Relaxed surfaces of Co2Cr3O12 (Pbcn)

Miller indices refer to the conventional cell with roughly a = 12.1 Å, b = 8.8 Å, c = 8.8 Å. A slab's termination, or an adsorbate's site, needn't be the most stable one. Unless it was free, the lattice is the bulk crystal's, which may come from another functional.

A (100) slab with CO added as an adsorbate (1 C, 8 Co, 12 Cr and 49 O atoms), relaxed in r2SCAN with the first 48 atoms held:
70
Lattice="8.6147 0 0 0 8.6443 0 0 0 25.7282" pbc="T T F"
O 2.84 0.085 5.896
O 5.774 4.407 5.896
O 3.124 2.672 6.466
O 5.491 6.994 6.466
O 5.159 0.91 6.919
Cr 3.478 1.073 6.928
O 3.456 5.232 6.919
Cr 5.137 5.395 6.928
Co 2.22 3.966 7.351
Co 6.395 8.288 7.351
O 0.778 2.806 7.471
O 7.837 7.128 7.471
O 7.535 1.008 7.937
O 1.08 5.33 7.937
O 2.897 0.78 8.439
O 5.718 5.102 8.439
Cr 8.424 2.174 8.66
Cr 0.191 6.497 8.66
O 2.866 3.569 8.925
O 5.748 7.891 8.925
O 7.522 3.343 9.352
O 1.093 7.666 9.352
O 0.772 1.576 9.87
O 7.843 5.899 9.87
Co 2.157 0.354 10.085
Co 6.458 4.676 10.085
Cr 3.487 3.267 10.401
O 5.132 3.417 10.391
Cr 5.127 7.589 10.401
O 3.483 7.739 10.391
O 3.194 1.699 10.829
O 5.421 6.021 10.829
O 5.786 0.015 11.455
O 2.829 4.337 11.455
O 1.479 0.015 11.773
O 7.136 4.337 11.773
O 7.501 1.699 12.399
O 1.113 6.021 12.399
Cr 7.795 3.267 12.827
O 0.825 3.417 12.837
Cr 0.82 7.589 12.827
O 7.79 7.739 12.837
Co 6.464 0.354 13.143
Co 2.151 4.676 13.143
O 5.079 1.576 13.358
O 3.536 5.899 13.358
O 3.215 3.343 13.876
O 5.4 7.666 13.876
O 7.164 3.566 14.303
O 1.431 7.899 14.301
Cr 4.113 2.171 14.556
Cr 4.499 6.493 14.564
O 7.146 0.775 14.807
O 1.397 5.093 14.785
O 3.228 0.99 15.247
O 5.392 5.319 15.272
O 5.063 2.798 15.764
O 3.528 7.083 15.768
Co 6.511 3.951 15.877
Co 2.129 8.314 15.991
O 0.829 0.968 16.243
Cr 7.769 1.071 16.299
O 7.754 5.195 16.324
Cr 0.815 5.384 16.294
O 7.392 2.657 16.781
O 1.097 6.986 16.755
O 7.188 0.063 17.35
O 1.488 4.406 17.321
C 2.751 0.047 17.647
O 3.114 0.281 18.683

A (100) slab with CO added as an adsorbate (1 C, 8 Co, 12 Cr and 49 O atoms), relaxed in r2SCAN with the first 48 atoms held:
70
Lattice="8.6147 0 0 0 8.6443 0 0 0 25.7282" pbc="T T F"
O 2.84 0.085 5.896
O 5.774 4.407 5.896
O 3.124 2.672 6.466
O 5.491 6.994 6.466
O 5.159 0.91 6.919
Cr 3.478 1.073 6.928
O 3.456 5.232 6.919
Cr 5.137 5.395 6.928
Co 2.22 3.966 7.351
Co 6.395 8.288 7.351
O 0.778 2.806 7.471
O 7.837 7.128 7.471
O 7.535 1.008 7.937
O 1.08 5.33 7.937
O 2.897 0.78 8.439
O 5.718 5.102 8.439
Cr 8.424 2.174 8.66
Cr 0.191 6.497 8.66
O 2.866 3.569 8.925
O 5.748 7.891 8.925
O 7.522 3.343 9.352
O 1.093 7.666 9.352
O 0.772 1.576 9.87
O 7.843 5.899 9.87
Co 2.157 0.354 10.085
Co 6.458 4.676 10.085
Cr 3.487 3.267 10.401
O 5.132 3.417 10.391
Cr 5.127 7.589 10.401
O 3.483 7.739 10.391
O 3.194 1.699 10.829
O 5.421 6.021 10.829
O 5.786 0.015 11.455
O 2.829 4.337 11.455
O 1.479 0.015 11.773
O 7.136 4.337 11.773
O 7.501 1.699 12.399
O 1.113 6.021 12.399
Cr 7.795 3.267 12.827
O 0.825 3.417 12.837
Cr 0.82 7.589 12.827
O 7.79 7.739 12.837
Co 6.464 0.354 13.143
Co 2.151 4.676 13.143
O 5.079 1.576 13.358
O 3.536 5.899 13.358
O 3.215 3.343 13.876
O 5.4 7.666 13.876
O 7.187 3.58 14.275
O 1.439 7.881 14.314
Cr 4.132 2.19 14.576
Cr 4.51 6.492 14.56
O 7.219 0.762 14.782
O 1.347 5.102 14.836
O 3.258 1.004 15.315
O 5.406 5.34 15.289
O 5.059 2.823 15.788
O 3.557 7.131 15.768
Co 2.135 8.321 15.857
Co 6.457 3.985 15.987
O 0.89 0.929 16.293
Cr 7.815 1.056 16.287
Cr 0.918 5.418 16.378
O 7.71 5.281 16.638
O 7.463 2.63 16.752
O 1.275 6.984 16.777
O 7.203 0.026 17.303
O 1.623 4.462 17.381
C 6.719 4.894 17.56
O 6.536 5.189 18.671

A (100) slab with CO added as an adsorbate (1 C, 8 Co, 12 Cr and 49 O atoms), relaxed in r2SCAN with the first 48 atoms held:
70
Lattice="8.6147 0 0 0 8.6443 0 0 0 25.7282" pbc="T T F"
O 2.84 0.085 5.896
O 5.774 4.407 5.896
O 3.124 2.672 6.466
O 5.491 6.994 6.466
O 5.159 0.91 6.919
Cr 3.478 1.073 6.928
O 3.456 5.232 6.919
Cr 5.137 5.395 6.928
Co 2.22 3.966 7.351
Co 6.395 8.288 7.351
O 0.778 2.806 7.471
O 7.837 7.128 7.471
O 7.535 1.008 7.937
O 1.08 5.33 7.937
O 2.897 0.78 8.439
O 5.718 5.102 8.439
Cr 8.424 2.174 8.66
Cr 0.191 6.497 8.66
O 2.866 3.569 8.925
O 5.748 7.891 8.925
O 7.522 3.343 9.352
O 1.093 7.666 9.352
O 0.772 1.576 9.87
O 7.843 5.899 9.87
Co 2.157 0.354 10.085
Co 6.458 4.676 10.085
Cr 3.487 3.267 10.401
O 5.132 3.417 10.391
Cr 5.127 7.589 10.401
O 3.483 7.739 10.391
O 3.194 1.699 10.829
O 5.421 6.021 10.829
O 5.786 0.015 11.455
O 2.829 4.337 11.455
O 1.479 0.015 11.773
O 7.136 4.337 11.773
O 7.501 1.699 12.399
O 1.113 6.021 12.399
Cr 7.795 3.267 12.827
O 0.825 3.417 12.837
Cr 0.82 7.589 12.827
O 7.79 7.739 12.837
Co 6.464 0.354 13.143
Co 2.151 4.676 13.143
O 5.079 1.576 13.358
O 3.536 5.899 13.358
O 3.215 3.343 13.876
O 5.4 7.666 13.876
O 7.227 3.643 14.3
O 1.361 7.931 14.317
Cr 4.168 2.223 14.569
Cr 4.465 6.528 14.586
O 1.444 5.16 14.817
O 7.202 0.7 14.871
O 3.399 1.028 15.419
O 5.365 5.409 15.402
O 5.088 2.897 15.777
O 3.435 7.161 15.764
Co 2.164 8.493 15.81
Co 6.472 4.016 15.915
O 0.992 1.248 16.118
Cr 7.973 1.183 16.221
Cr 0.87 5.407 16.326
O 7.876 5.12 16.383
O 7.399 2.627 16.74
O 0.917 7.25 16.807
O 1.619 4.501 17.347
O 7.823 8.596 17.526
C 8.593 7.549 17.784
O 8.472 6.868 18.756

A (100) slab with H2O added as an adsorbate (8 Co, 12 Cr, 2 H and 49 O atoms), relaxed in r2SCAN with the first 48 atoms held:
71
Lattice="8.6147 0 0 0 8.6443 0 0 0 25.7282" pbc="T T F"
O 2.84 0.085 5.896
O 5.774 4.407 5.896
O 3.124 2.672 6.466
O 5.491 6.994 6.466
O 5.159 0.91 6.919
Cr 3.478 1.073 6.928
O 3.456 5.232 6.919
Cr 5.137 5.395 6.928
Co 2.22 3.966 7.351
Co 6.395 8.288 7.351
O 0.778 2.806 7.471
O 7.837 7.128 7.471
O 7.535 1.008 7.937
O 1.08 5.33 7.937
O 2.897 0.78 8.439
O 5.718 5.102 8.439
Cr 8.424 2.174 8.66
Cr 0.191 6.497 8.66
O 2.866 3.569 8.925
O 5.748 7.891 8.925
O 7.522 3.343 9.352
O 1.093 7.666 9.352
O 0.772 1.576 9.87
O 7.843 5.899 9.87
Co 2.157 0.354 10.085
Co 6.458 4.676 10.085
Cr 3.487 3.267 10.401
O 5.132 3.417 10.391
Cr 5.127 7.589 10.401
O 3.483 7.739 10.391
O 3.194 1.699 10.829
O 5.421 6.021 10.829
O 5.786 0.015 11.455
O 2.829 4.337 11.455
O 1.479 0.015 11.773
O 7.136 4.337 11.773
O 7.501 1.699 12.399
O 1.113 6.021 12.399
Cr 7.795 3.267 12.827
O 0.825 3.417 12.837
Cr 0.82 7.589 12.827
O 7.79 7.739 12.837
Co 6.464 0.354 13.143
Co 2.151 4.676 13.143
O 5.079 1.576 13.358
O 3.536 5.899 13.358
O 3.215 3.343 13.876
O 5.4 7.666 13.876
O 7.156 3.567 14.299
O 1.424 7.891 14.311
Cr 4.107 2.167 14.556
Cr 4.498 6.493 14.563
O 7.174 0.782 14.795
O 1.395 5.082 14.783
O 3.2 0.999 15.24
O 5.379 5.317 15.283
O 5.058 2.787 15.773
O 3.537 7.11 15.761
Co 6.507 3.956 15.872
Co 2.107 8.291 15.953
O 0.808 0.913 16.316
Cr 7.751 1.069 16.304
O 7.739 5.212 16.312
Cr 0.811 5.368 16.293
O 7.406 2.667 16.767
O 1.133 6.952 16.751
O 7.084 0.09 17.339
O 1.458 4.367 17.319
H 3.813 0.152 17.621
O 2.848 0.097 17.695
H 2.523 0.991 17.885

A (100) slab (8 Co, 12 Cr and 48 O atoms), relaxed in HSE06+D4 with the first 48 atoms held:
68
Lattice="8.6147 0 0 0 8.6443 0 0 0 25.7282" pbc="T T F"
O 2.84 0.085 5.896
O 5.774 4.407 5.896
O 3.124 2.672 6.466
O 5.491 6.994 6.466
O 5.159 0.91 6.919
Cr 3.478 1.073 6.928
O 3.456 5.232 6.919
Cr 5.137 5.395 6.928
Co 2.22 3.966 7.351
Co 6.395 8.288 7.351
O 0.778 2.806 7.471
O 7.837 7.128 7.471
O 7.535 1.008 7.937
O 1.08 5.33 7.937
O 2.897 0.78 8.439
O 5.718 5.102 8.439
Cr 8.424 2.174 8.66
Cr 0.191 6.497 8.66
O 2.866 3.569 8.925
O 5.748 7.891 8.925
O 7.522 3.343 9.352
O 1.093 7.666 9.352
O 0.772 1.576 9.87
O 7.843 5.899 9.87
Co 2.157 0.354 10.085
Co 6.458 4.676 10.085
Cr 3.487 3.267 10.401
O 5.132 3.417 10.391
Cr 5.127 7.589 10.401
O 3.483 7.739 10.391
O 3.194 1.699 10.829
O 5.421 6.021 10.829
O 5.786 0.015 11.455
O 2.829 4.337 11.455
O 1.479 0.015 11.773
O 7.136 4.337 11.773
O 7.501 1.699 12.399
O 1.113 6.021 12.399
Cr 7.795 3.267 12.827
O 0.825 3.417 12.837
Cr 0.82 7.589 12.827
O 7.79 7.739 12.837
Co 6.464 0.354 13.143
Co 2.151 4.676 13.143
O 5.079 1.576 13.358
O 3.536 5.899 13.358
O 3.215 3.343 13.876
O 5.4 7.666 13.876
O 7.172 3.594 14.269
O 1.443 7.916 14.269
Cr 4.12 2.186 14.537
Cr 4.494 6.508 14.537
O 7.202 0.773 14.796
O 1.413 5.095 14.796
O 3.229 1.038 15.237
O 5.386 5.36 15.237
O 5.07 2.818 15.708
O 3.544 7.14 15.708
Co 6.523 3.983 15.861
Co 2.092 8.305 15.861
O 0.843 0.92 16.264
Cr 7.795 1.09 16.275
O 7.771 5.242 16.264
Cr 0.82 5.413 16.275
O 7.437 2.674 16.715
O 1.178 6.997 16.715
O 7.172 0.126 17.307
O 1.443 4.448 17.307

A (100) slab with CO added as an adsorbate (1 C, 8 Co, 12 Cr and 49 O atoms), relaxed in HSE06+D4 with the first 48 atoms held:
70
Lattice="8.6147 0 0 0 8.6443 0 0 0 25.7282" pbc="T T F"
O 2.84 0.085 5.896
O 5.774 4.407 5.896
O 3.124 2.672 6.466
O 5.491 6.994 6.466
O 5.159 0.91 6.919
Cr 3.478 1.073 6.928
O 3.456 5.232 6.919
Cr 5.137 5.395 6.928
Co 2.22 3.966 7.351
Co 6.395 8.288 7.351
O 0.778 2.806 7.471
O 7.837 7.128 7.471
O 7.535 1.008 7.937
O 1.08 5.33 7.937
O 2.897 0.78 8.439
O 5.718 5.102 8.439
Cr 8.424 2.174 8.66
Cr 0.191 6.497 8.66
O 2.866 3.569 8.925
O 5.748 7.891 8.925
O 7.522 3.343 9.352
O 1.093 7.666 9.352
O 0.772 1.576 9.87
O 7.843 5.899 9.87
Co 2.157 0.354 10.085
Co 6.458 4.676 10.085
Cr 3.487 3.267 10.401
O 5.132 3.417 10.391
Cr 5.127 7.589 10.401
O 3.483 7.739 10.391
O 3.194 1.699 10.829
O 5.421 6.021 10.829
O 5.786 0.015 11.455
O 2.829 4.337 11.455
O 1.479 0.015 11.773
O 7.136 4.337 11.773
O 7.501 1.699 12.399
O 1.113 6.021 12.399
Cr 7.795 3.267 12.827
O 0.825 3.417 12.837
Cr 0.82 7.589 12.827
O 7.79 7.739 12.837
Co 6.464 0.354 13.143
Co 2.151 4.676 13.143
O 5.079 1.576 13.358
O 3.536 5.899 13.358
O 3.215 3.343 13.876
O 5.4 7.666 13.876
O 7.189 3.582 14.271
O 1.44 7.9 14.275
Cr 4.115 2.179 14.531
Cr 4.5 6.503 14.526
O 7.211 0.759 14.797
O 1.461 5.089 14.813
O 3.218 1.026 15.218
O 5.395 5.345 15.197
O 5.065 2.786 15.714
O 3.564 7.131 15.715
Co 6.486 3.998 15.942
Co 2.106 8.286 15.859
O 7.796 5.276 16.218
O 0.846 0.881 16.288
Cr 7.802 1.073 16.275
Cr 0.838 5.403 16.276
O 7.491 2.658 16.716
O 1.218 6.975 16.739
O 7.146 0.113 17.301
O 1.42 4.417 17.32
C 5.839 4.397 17.634
O 5.475 4.638 18.659

A (100) slab with H2O added as an adsorbate (8 Co, 12 Cr, 2 H and 49 O atoms), relaxed in HSE06+D4 with the first 48 atoms held:
71
Lattice="8.6147 0 0 0 8.6443 0 0 0 25.7282" pbc="T T F"
O 2.84 0.085 5.896
O 5.774 4.407 5.896
O 3.124 2.672 6.466
O 5.491 6.994 6.466
O 5.159 0.91 6.919
Cr 3.478 1.073 6.928
O 3.456 5.232 6.919
Cr 5.137 5.395 6.928
Co 2.22 3.966 7.351
Co 6.395 8.288 7.351
O 0.778 2.806 7.471
O 7.837 7.128 7.471
O 7.535 1.008 7.937
O 1.08 5.33 7.937
O 2.897 0.78 8.439
O 5.718 5.102 8.439
Cr 8.424 2.174 8.66
Cr 0.191 6.497 8.66
O 2.866 3.569 8.925
O 5.748 7.891 8.925
O 7.522 3.343 9.352
O 1.093 7.666 9.352
O 0.772 1.576 9.87
O 7.843 5.899 9.87
Co 2.157 0.354 10.085
Co 6.458 4.676 10.085
Cr 3.487 3.267 10.401
O 5.132 3.417 10.391
Cr 5.127 7.589 10.401
O 3.483 7.739 10.391
O 3.194 1.699 10.829
O 5.421 6.021 10.829
O 5.786 0.015 11.455
O 2.829 4.337 11.455
O 1.479 0.015 11.773
O 7.136 4.337 11.773
O 7.501 1.699 12.399
O 1.113 6.021 12.399
Cr 7.795 3.267 12.827
O 0.825 3.417 12.837
Cr 0.82 7.589 12.827
O 7.79 7.739 12.837
Co 6.464 0.354 13.143
Co 2.151 4.676 13.143
O 5.079 1.576 13.358
O 3.536 5.899 13.358
O 3.215 3.343 13.876
O 5.4 7.666 13.876
O 7.17 3.577 14.273
O 1.417 7.899 14.28
Cr 4.109 2.177 14.524
Cr 4.499 6.501 14.531
O 7.182 0.773 14.801
O 1.396 5.071 14.792
O 3.199 1.026 15.185
O 5.39 5.344 15.221
O 5.044 2.796 15.723
O 3.556 7.12 15.71
Co 6.506 3.964 15.858
Co 2.115 8.301 15.931
O 0.803 0.914 16.285
Cr 7.764 1.076 16.282
O 7.753 5.209 16.285
Cr 0.808 5.38 16.273
O 7.406 2.655 16.731
O 1.138 6.948 16.707
O 7.111 0.11 17.307
O 1.453 4.406 17.297
H 3.811 0.198 17.601
O 2.85 0.114 17.652
H 2.489 0.983 17.874
